Relaxed crystal structures

LuPO4 (P6422), relaxed in PBE:
{"group": "P6_422", "cell": {"a": 6.821, "c": 6.269}, "sites": [["Lu", "3c", 0.5, 0, 0], ["P", "3d", 0.5, 0, 0.5], ["O", "12k", 0.1415, 0.4416, 0.6801]]}

BiPO4 (P3121), relaxed in PBE:
{"group": "P3_121", "cell": {"a": 4.817, "c": 12.209}, "sites": [["Bi", "3a", 0.4621, 0, "1/3"], ["P", "3b", 0.2452, 0, "5/6"], ["O", "6c", 0.4122, -0.0221, 0.727], ["O", "6c", 0.9078, 0.6921, 0.8301]]}

YbSO4 (P6422), relaxed in PBE:
{"group": "P6_422", "cell": {"a": 7.148, "c": 6.411}, "sites": [["Yb", "3c", 0.5, 0, 0], ["S", "3d", 0.5, 0, 0.5], ["O", "12k", 0.1349, 0.4477, 0.6927]]}

BaWO4 (P3121), relaxed in PBE:
{"group": "P3_121", "cell": {"a": 5.356, "c": 14.039}, "sites": [["Ba", "3a", 0.4145, 0, "1/3"], ["W", "3b", 0.2812, 0, "5/6"], ["O", "6c", 0.4536, 0.9752, 0.7272], ["O", "6c", 0.9291, 0.6861, 0.8352]]}

BaTeO2F2 (P3121), relaxed in PBE:
{"group": "P3_121", "cell": {"a": 4.832, "c": 17.03}, "sites": [["Ba", "3a", 0.4348, 0, "1/3"], ["Te", "3b", 0.3054, 0, "5/6"], ["F", "6c", 0.3709, 0.1492, 0.7083], ["O", "6c", 0.908, 0.6823, 0.8003]]}

LaLuO2F2 (R-3m), relaxed in PBE:
{"group": "R-3m", "cell": {"a": 3.952, "c": 19.24}, "sites": [["La", "3a", 0, 0, 0], ["Lu", "3b", 0, 0, 0.5], ["O", "6c", 0, 0, 0.3868], ["F", "6c", 0, 0, 0.1421]]}

SnWO4 (P3121), relaxed in PBE:
{"group": "P3_121", "cell": {"a": 8.072, "c": 7.288}, "sites": [["Sn", "3a", 0.5191, 0, "1/3"], ["W", "3b", 0.4221, 0, "5/6"], ["O", "6c", 0.5974, 0.0989, 0.6559], ["O", "6c", 0.2051, 0.8155, 0.73]]}

BiBO2F2 (P3121), relaxed in PBE:
{"group": "P3_121", "cell": {"a": 7.027, "c": 6.223}, "sites": [["Bi", "3a", 0.4696, 0, "1/3"], ["B", "3b", 0.5737, 0, "5/6"], ["O", "6c", 0.7301, 0.1255, 0.6756], ["F", "6c", 0.3612, 0.8614, 0.7062]]}

HfSiO4 (P6422), relaxed in PBE:
{"group": "P6_422", "cell": {"a": 6.532, "c": 6.404}, "sites": [["Hf", "3c", 0.5, 0, 0], ["Si", "3d", 0.5, 0, 0.5], ["O", "12k", 0.1492, 0.4323, 0.6729]]}
